Relaxed structures from a DFT study of the aqueous cleavage of the Si-O bond of Si(OSiH3)2F-OSiH3 (a cluster model of SiO2) by H3PO4; 3 further explicit waters

They can include metastable forms and fragments. Learned potentials proposed many of the starting structures.

The reactants' complex (1 F, 18 H, 10 O, 1 P and 4 Si atoms, singlet), relaxed in B3LYP-D4 in a continuum of water:
34
pbc="F F F"
F 1.988 -3.886 0.644
Si 1.199 -2.489 0.597
O 0.299 -2.53 -0.728
Si -0.614 -1.833 -1.917
O 0.368 -2.371 1.958
Si -1.018 -1.992 2.783
O 2.328 -1.317 0.531
Si 3.595 -0.83 -0.454
O 1.436 0.886 1.995
P 0.409 1.416 0.92
O -0.555 0.213 0.634
O 1.289 1.622 -0.364
O -0.281 2.639 1.403
O -2.049 3.355 -0.598
O -2.958 0.85 0.024
O -0.136 2.444 -2.363
H -1.987 -1.603 -1.418
H -0.647 -2.788 -3.047
H 0.002 -0.561 -2.351
H -0.84 -0.707 3.489
H -1.23 -3.074 3.772
H -2.166 -1.937 1.853
H 4.139 0.409 0.134
H 3.09 -0.606 -1.824
H 4.617 -1.901 -0.457
H 1.9 0.065 1.717
H -1.528 0.446 0.395
H 0.765 1.916 -1.19
H -2.483 4.221 -0.57
H -1.454 3.31 0.188
H -3.246 0.344 -0.752
H -2.833 1.777 -0.292
H -0.497 1.683 -2.844
H -0.901 2.829 -1.87

The products' complex (1 F, 18 H, 10 O, 1 P and 4 Si atoms, singlet), relaxed in B3LYP-D4 in a continuum of water:
34
pbc="F F F"
F -1.24 -2.025 -0.558
Si 0.088 -1.23 -0.119
O 0.996 -2.281 0.653
Si 2.247 -2.808 1.6
O 0.762 -0.625 -1.429
Si 1.054 0.406 -2.688
O 2.884 0.197 1.175
Si 4.055 0.429 0.039
O -1.53 1.825 2.096
P -0.386 1.525 1.091
O -0.683 2.168 -0.296
O 0.936 1.96 1.604
O -0.454 -0.051 0.876
O -3.811 0.766 1.804
O -2.743 1.589 -1.648
O -3.768 -0.666 -0.514
H 2.223 -2.121 2.907
H 2.023 -4.259 1.798
H 3.534 -2.605 0.902
H 1.788 1.587 -2.188
H 1.873 -0.325 -3.678
H -0.236 0.814 -3.291
H 4.176 1.868 -0.306
H 3.757 -0.336 -1.198
H 5.341 -0.064 0.589
H -2.457 1.379 1.952
H -1.547 1.913 -0.811
H 2.203 0.9 1.337
H -4 0.18 2.554
H -3.833 0.186 1.002
H -2.436 1.384 -2.545
H -3.153 0.753 -1.312
H -3.083 -1.356 -0.55
H -4.58 -1.077 -0.85

An intermediate (1 F, 18 H, 10 O, 1 P and 4 Si atoms, singlet), relaxed in B3LYP-D4 in a continuum of water:
34
pbc="F F F"
F -0.937 -0.997 -2.577
Si -0.082 -0.467 -1.194
O -0.588 1.103 -1.415
Si -2.027 1.719 -1.966
O -0.982 -1.479 -0.216
Si -1.902 -2.804 -0.639
O 1.349 -0.966 -1.834
Si 2.927 -1.015 -1.354
O -0.421 1.748 1.743
P 0.986 1.189 1.341
O 1.828 2.383 0.85
O 1.731 0.681 2.605
O 0.853 0.069 0.33
O 1.58 2.893 -1.613
O 0.307 -0.971 3.937
O -1.795 -0.419 2.216
H -3.153 0.91 -1.447
H -2.06 1.74 -3.447
H -2.118 3.105 -1.453
H -2.251 -3.463 0.641
H -1.118 -3.735 -1.481
H -3.145 -2.402 -1.333
H 3.097 -1.847 -0.139
H 3.681 -1.633 -2.471
H 3.461 0.344 -1.108
H -1.084 1.02 1.975
H 1.772 2.622 -0.161
H 1.208 -0.011 3.168
H 0.83 2.284 -1.783
H 2.322 2.54 -2.131
H -0.539 -0.916 3.434
H 0.606 -1.889 3.842
H -2.759 -0.464 2.312
H -1.573 -0.868 1.366

An intermediate (1 F, 18 H, 10 O, 1 P and 4 Si atoms, singlet), relaxed in B3LYP-D4 in a continuum of water:
34
pbc="F F F"
F -1.878 -0.601 -0.986
Si -0.217 -0.285 -0.854
O 0.03 -0.307 -2.462
Si 1.234 -0.331 -3.591
O 0.072 -1.606 0.071
Si -0.69 -3.007 0.512
O 1.683 0.063 -0.571
Si 2.735 -0.975 0.256
O 0.008 1.193 2.271
P -0.378 2.121 1.073
O 0.599 3.221 0.897
O -1.832 2.671 1.307
O -0.508 1.214 -0.196
O 2.45 2.443 -0.927
O -3.448 0.595 0.969
O -1.956 -0.212 3.146
H 2.203 -1.412 -3.291
H 0.593 -0.583 -4.901
H 1.937 0.973 -3.622
H -1.208 -3.707 -0.687
H 0.325 -3.844 1.19
H -1.804 -2.715 1.443
H 2.349 -1.104 1.674
H 2.776 -2.283 -0.424
H 4.052 -0.306 0.154
H -0.738 0.587 2.634
H 2.227 2.758 -1.818
H -2.548 1.974 1.19
H 2.023 1.029 -0.767
H 1.818 2.894 -0.312
H -3.076 0.134 0.189
H -4.407 0.644 0.833
H -1.805 -1.17 3.166
H -2.62 -0.065 2.433
